Relaxed point defects in SnFe3 (R-3m)

Each is one defect in a periodic cell, named by the atoms that it adds and removes. Nearby atoms may have rearranged, and its site needn't be the most stable one. Unless it was free, the lattice is the bulk crystal's, which may come from another functional.

One interstitial H atom (Fe9HSn3, net moment 24 μB), relaxed in r2SCAN with the lattice free:
13
Lattice="2.7459 4.7561 0 2.7459 -4.7561 0 0 12.683 -6.5606" pbc="T T T"
H 2.754 11.093 -5.66
Fe 1.256 7.058 -4.455
Fe 4.251 7.058 -4.455
Fe 2.754 9.651 -4.455
Sn 2.754 4.751 -4.346
Sn 2.754 7.922 -2.315
Fe 2.754 2.991 -2.227
Fe 1.23 5.631 -2.227
Fe 4.278 5.631 -2.227
Fe 2.754 0.041 -0.082
Fe 1.421 2.35 -0.082
Fe 4.086 2.35 -0.082
Sn 2.754 4.751 -0.082
